Relaxed point defects in Zn3S2F2 (I-4m2)

Each is one defect in a periodic cell, named by the atoms that it adds and removes. Nearby atoms may have rearranged, and its site needn't be the most stable one. Unless it was free, the lattice is the bulk crystal's, which may come from another functional.

Li in place of one Zn atom (F36LiS36Zn53, atomic moments summing to 0.7 μB), relaxed in r2SCAN:
126
Lattice="11.8545 0 0 0 11.8545 0 5.9272 5.9272 15.1258" pbc="T T T"
S 11.85 3.948 0.001
S 3.956 3.95 0.007
S 7.897 3.952 0.012
S 0.002 11.85 0.002
S 3.96 11.847 0.01
S 7.902 11.848 0.009
Zn 3.95 1.972 1.291
Zn 7.904 1.971 1.29
Zn 11.855 1.971 1.284
Zn 3.944 5.936 1.29
Zn 7.908 5.936 1.289
Zn 11.853 5.925 1.285
Zn 3.948 9.862 1.291
Zn 7.912 9.865 1.29
Zn 11.857 9.872 1.287
S 1.978 1.973 2.558
S 5.926 1.974 2.557
S 9.878 1.973 2.557
S 1.975 5.927 2.561
S 5.925 5.923 2.554
S 9.878 5.926 2.56
S 1.978 9.874 2.563
S 5.93 9.876 2.557
S 9.881 9.872 2.564
Zn 1.974 3.948 3.759
Zn 5.925 3.95 3.762
Zn 9.877 3.948 3.758
Zn 1.976 7.9 3.767
Zn 5.925 7.899 3.765
Zn 9.875 7.897 3.766
Zn 1.974 11.852 3.761
Zn 5.926 11.851 3.763
Zn 9.877 11.853 3.76
F 3.95 3.95 4.315
F 7.902 3.945 4.313
F 11.854 3.966 4.315
F 3.951 7.9 4.319
F 7.9 7.888 4.318
F 11.854 7.89 4.319
F 11.853 11.848 4.316
F 3.95 11.863 4.315
F 7.902 11.862 4.314
F 5.926 3.931 5.808
F 9.88 3.915 5.809
F 13.826 3.915 5.81
F 5.926 7.914 5.811
F 9.878 7.916 5.816
F 13.828 7.913 5.817
F 5.926 11.873 5.809
F 9.88 11.887 5.811
F 13.827 11.887 5.812
Zn 3.95 3.943 6.379
Zn 7.902 3.942 6.377
Zn 11.853 3.946 6.378
Zn 3.954 7.906 6.388
Zn 7.897 7.904 6.386
Zn 11.853 7.905 6.379
Zn 3.95 11.864 6.38
Zn 7.902 11.863 6.379
Zn 11.853 11.862 6.379
S 7.908 5.918 7.549
S 3.948 5.918 7.55
S 11.855 5.924 7.561
S 3.947 9.892 7.554
S 7.906 9.89 7.553
S 11.854 9.885 7.563
S 3.964 13.831 7.576
S 7.893 13.831 7.575
S 11.855 13.832 7.578
Zn 9.874 5.927 8.744
Zn 13.835 5.929 8.744
Zn 9.874 9.883 8.744
Zn 13.834 9.884 8.745
Zn 5.929 5.936 8.756
Zn 5.927 9.869 8.76
Zn 5.93 13.829 8.792
Zn 9.872 13.832 8.751
Zn 13.838 13.833 8.752
F 5.926 7.901 9.137
F 5.933 3.956 9.316
F 9.854 3.953 9.314
F 13.861 3.953 9.314
F 9.867 7.905 9.312
F 13.851 7.906 9.312
F 5.932 11.849 9.317
F 9.855 11.857 9.315
F 13.86 11.858 9.315
F 9.924 5.93 10.804
F 13.779 5.931 10.804
F 5.941 5.984 10.798
F 5.933 9.82 10.8
F 9.922 9.878 10.805
F 13.777 9.879 10.804
F 5.927 13.831 10.838
F 9.898 13.832 10.812
F 13.803 13.833 10.812
Li 5.917 7.901 10.982
Zn 9.881 7.904 11.363
Zn 13.84 7.906 11.366
Zn 5.927 11.786 11.351
Zn 9.881 11.853 11.366
Zn 13.832 11.855 11.367
Zn 9.883 15.81 11.366
Zn 13.834 15.812 11.367
Zn 5.932 15.874 11.352
S 7.972 7.901 12.627
S 11.858 7.902 12.592
S 15.757 7.901 12.613
S 7.905 11.846 12.56
S 15.806 11.845 12.561
S 11.855 11.856 12.572
S 7.908 15.812 12.563
S 11.857 15.804 12.572
S 15.809 15.813 12.561
Zn 7.899 5.929 13.83
Zn 11.861 5.915 13.845
Zn 15.815 5.936 13.824
Zn 7.89 9.874 13.828
Zn 11.858 9.889 13.844
Zn 15.806 9.864 13.823
Zn 7.895 13.827 13.82
Zn 11.858 13.83 13.844
Zn 15.817 13.829 13.819
S 5.928 13.827 15.122
S 9.873 13.826 15.12
S 13.84 13.829 15.121
